Relaxed structures: Ca2RuRh3Si4

In Ca2RuRh3Si4, one Rh atom in 12 (site 2 of 3) was replaced by Co, Ir or Au. All runs used one cell of 40 atoms, in which the atoms and the lattice relaxed.

Ca2RuRh3Si4 (P-4m2), relaxed in r2SCAN:
{"group": "P-4m2", "cell": {"a": 4.103, "c": 9.917}, "sites": [["Ca", "2g", 0, 0.5, 0.2478], ["Rh", "1b", 0.5, 0.5, 0], ["Rh", "1c", 0.5, 0.5, 0.5], ["Rh", "1d", 0, 0, 0.5], ["Ru", "1a", 0, 0, 0], ["Si", "2g", 0, 0.5, 0.6224], ["Si", "2g", 0, 0.5, 0.8823]]}

Ca2RuRh3Si4 (P-4m2), relaxed in PBEsol:
{"group": "P-4m2", "cell": {"a": 4.079, "c": 9.866}, "sites": [["Ca", "2g", 0, 0.5, 0.2478], ["Rh", "1b", 0.5, 0.5, 0], ["Rh", "1c", 0.5, 0.5, 0.5], ["Rh", "1d", 0, 0, 0.5], ["Ru", "1a", 0, 0, 0], ["Si", "2g", 0, 0.5, 0.6235], ["Si", "2g", 0, 0.5, 0.8808]]}

Ca2RuRh3Si4 (P-4m2), relaxed in HSE06:
{"group": "P-4m2", "cell": {"a": 4.099, "c": 9.868}, "sites": [["Ca", "2g", 0, 0.5, 0.247], ["Rh", "1b", 0.5, 0.5, 0], ["Rh", "1c", 0.5, 0.5, 0.5], ["Rh", "1d", 0, 0, 0.5], ["Ru", "1a", 0, 0, 0], ["Si", "2g", 0, 0.5, 0.6216], ["Si", "2g", 0, 0.5, 0.8845]]}

Co substituting for Rh (site 2 of 3) in Ca2RuRh3Si4 (P-4m2), 1 in 12, relaxed in r2SCAN:
{"group": "I-4m2", "cell": {"a": 8.184, "c": 19.816}, "sites": [["Ca", "8i", 0, 0.2485, 0.8756], ["Ca", "8i", 0, 0.2512, 0.3755], ["Co", "2c", 0, 0.5, 0.25], ["Rh", "2a", 0, 0, 0], ["Rh", "2b", 0, 0, 0.5], ["Rh", "2d", 0, 0.5, 0.75], ["Rh", "4e", 0, 0, 0.2492], ["Rh", "4f", 0, 0.5, 0.5006], ["Rh", "8h", 0.2487, 0.2513, 0.25], ["Ru", "8g", 0.2499, 0.2499, 0.5], ["Si", "8i", 0, 0.2492, 0.689], ["Si", "8i", 0, 0.2494, 0.5594], ["Si", "8i", 0, 0.2506, 0.059], ["Si", "8i", 0, 0.2577, 0.1897]]}

Co substituting for Rh (site 2 of 3) in Ca2RuRh3Si4 (P-4m2), 1 in 12, relaxed in PBEsol:
{"group": "I-4m2", "cell": {"a": 8.138, "c": 19.705}, "sites": [["Ca", "8i", 0, 0.2485, 0.8756], ["Ca", "8i", 0, 0.2511, 0.3755], ["Co", "2c", 0, 0.5, 0.25], ["Rh", "2a", 0, 0, 0], ["Rh", "2b", 0, 0, 0.5], ["Rh", "2d", 0, 0.5, 0.75], ["Rh", "4e", 0, 0, 0.2491], ["Rh", "4f", 0, 0.5, 0.5006], ["Rh", "8h", 0.2488, 0.2512, 0.25], ["Ru", "8g", 0.2499, 0.2499, 0.5], ["Si", "8i", 0, 0.2491, 0.6885], ["Si", "8i", 0, 0.2495, 0.5601], ["Si", "8i", 0, 0.2507, 0.0598], ["Si", "8i", 0, 0.2579, 0.1892]]}

Co substituting for Rh (site 2 of 3) in Ca2RuRh3Si4 (P-4m2), 1 in 12, relaxed in HSE06:
{"group": "I-4m2", "cell": {"a": 8.178, "c": 19.709}, "sites": [["Ca", "8i", 0, 0.2486, 0.8761], ["Ca", "8i", 0, 0.2516, 0.3758], ["Co", "2c", 0, 0.5, 0.25], ["Rh", "2a", 0, 0, 0], ["Rh", "2b", 0, 0, 0.5], ["Rh", "2d", 0, 0.5, 0.75], ["Rh", "4e", 0, 0, 0.2492], ["Rh", "4f", 0, 0.5, 0.5006], ["Rh", "8h", 0.2487, 0.2513, 0.25], ["Ru", "8g", 0.2499, 0.2499, 0.5], ["Si", "8i", 0, 0.2493, 0.5583], ["Si", "8i", 0, 0.2494, 0.6894], ["Si", "8i", 0, 0.2506, 0.0579], ["Si", "8i", 0, 0.2573, 0.1902]]}

Ir substituting for Rh (site 2 of 3) in Ca2RuRh3Si4 (P-4m2), 1 in 12, relaxed in r2SCAN:
{"group": "I-4m2", "cell": {"a": 8.206, "c": 19.838}, "sites": [["Ca", "8i", 0, 0.2497, 0.3761], ["Ca", "8i", 0, 0.25, 0.8761], ["Ir", "2c", 0, 0.5, 0.25], ["Rh", "2a", 0, 0, 0], ["Rh", "2b", 0, 0, 0.5], ["Rh", "2d", 0, 0.5, 0.75], ["Rh", "4e", 0, 0, 0.2499], ["Rh", "4f", 0, 0.5, 0.5001], ["Rh", "8h", 0.2497, 0.2503, 0.75], ["Ru", "8g", 0.25, 0.25, 0], ["Si", "8i", 0, 0.2499, 0.6888], ["Si", "8i", 0, 0.25, 0.5589], ["Si", "8i", 0, 0.2502, 0.0588], ["Si", "8i", 0, 0.2505, 0.1885]]}

Ir substituting for Rh (site 2 of 3) in Ca2RuRh3Si4 (P-4m2), 1 in 12, relaxed in PBEsol:
{"group": "I-4m2", "cell": {"a": 8.159, "c": 19.736}, "sites": [["Ca", "8i", 0, 0.2498, 0.3761], ["Ca", "8i", 0, 0.25, 0.8761], ["Ir", "2c", 0, 0.5, 0.25], ["Rh", "2a", 0, 0, 0], ["Rh", "2b", 0, 0, 0.5], ["Rh", "2d", 0, 0.5, 0.75], ["Rh", "4e", 0, 0, 0.2499], ["Rh", "4f", 0, 0.5, 0.5001], ["Rh", "8h", 0.2498, 0.2502, 0.75], ["Ru", "8g", 0.25, 0.25, 0.5], ["Si", "8i", 0, 0.2499, 0.6883], ["Si", "8i", 0, 0.25, 0.5596], ["Si", "8i", 0, 0.2501, 0.1879], ["Si", "8i", 0, 0.2502, 0.0595]]}

Ir substituting for Rh (site 2 of 3) in Ca2RuRh3Si4 (P-4m2), 1 in 12, relaxed in HSE06:
{"group": "I-4m2", "cell": {"a": 8.198, "c": 19.741}, "sites": [["Ca", "8i", 0, 0.2497, 0.3765], ["Ca", "8i", 0, 0.25, 0.8764], ["Ir", "2c", 0, 0.5, 0.25], ["Rh", "2a", 0, 0, 0], ["Rh", "2b", 0, 0, 0.5], ["Rh", "2d", 0, 0.5, 0.75], ["Rh", "4e", 0, 0, 0.2497], ["Rh", "4f", 0, 0.5, 0.5001], ["Rh", "8h", 0.2498, 0.2502, 0.75], ["Ru", "8g", 0.25, 0.25, 0.5], ["Si", "8i", 0, 0.2498, 0.6893], ["Si", "8i", 0, 0.25, 0.5578], ["Si", "8i", 0, 0.2503, 0.0577], ["Si", "8i", 0, 0.2506, 0.1888]]}

Au substituting for Rh (site 2 of 3) in Ca2RuRh3Si4 (P-4m2), 1 in 12, relaxed in r2SCAN:
{"group": "I-4m2", "cell": {"a": 8.201, "c": 19.945}, "sites": [["Au", "2c", 0, 0.5, 0.25], ["Ca", "8i", 0, 0.2488, 0.377], ["Ca", "8i", 0, 0.254, 0.8769], ["Rh", "2a", 0, 0, 0], ["Rh", "2b", 0, 0, 0.5], ["Rh", "2d", 0, 0.5, 0.75], ["Rh", "4e", 0, 0, 0.2506], ["Rh", "4f", 0, 0.5, 0.0008], ["Rh", "8h", 0.2486, 0.2514, 0.25], ["Ru", "8g", 0.2499, 0.2499, 0], ["Si", "8i", 0, 0.2373, 0.1847], ["Si", "8i", 0, 0.2489, 0.059], ["Si", "8i", 0, 0.2498, 0.6883], ["Si", "8i", 0, 0.2503, 0.5585]]}

Au substituting for Rh (site 2 of 3) in Ca2RuRh3Si4 (P-4m2), 1 in 12, relaxed in PBEsol:
{"group": "I-4m2", "cell": {"a": 8.151, "c": 19.85}, "sites": [["Au", "2c", 0, 0.5, 0.25], ["Ca", "8i", 0, 0.2489, 0.3771], ["Ca", "8i", 0, 0.2537, 0.8769], ["Rh", "2a", 0, 0, 0], ["Rh", "2b", 0, 0, 0.5], ["Rh", "2d", 0, 0.5, 0.75], ["Rh", "4e", 0, 0, 0.2509], ["Rh", "4f", 0, 0.5, 0.0007], ["Rh", "8h", 0.2485, 0.2515, 0.25], ["Ru", "8g", 0.25, 0.25, 0], ["Si", "8i", 0, 0.2372, 0.1844], ["Si", "8i", 0, 0.249, 0.0595], ["Si", "8i", 0, 0.25, 0.6877], ["Si", "8i", 0, 0.2502, 0.5593]]}

Au substituting for Rh (site 2 of 3) in Ca2RuRh3Si4 (P-4m2), 1 in 12, relaxed in HSE06:
{"group": "I-4m2", "cell": {"a": 8.189, "c": 19.87}, "sites": [["Au", "2c", 0, 0.5, 0.25], ["Ca", "8i", 0, 0.2485, 0.3775], ["Ca", "8i", 0, 0.2545, 0.8773], ["Rh", "2a", 0, 0, 0], ["Rh", "2b", 0, 0, 0.5], ["Rh", "2d", 0, 0.5, 0.75], ["Rh", "4e", 0, 0, 0.2507], ["Rh", "4f", 0, 0.5, 0.0009], ["Rh", "8h", 0.2482, 0.2518, 0.25], ["Ru", "8g", 0.2499, 0.2499, 0], ["Si", "8i", 0, 0.236, 0.1845], ["Si", "8i", 0, 0.2487, 0.0579], ["Si", "8i", 0, 0.2496, 0.6888], ["Si", "8i", 0, 0.2504, 0.5573]]}
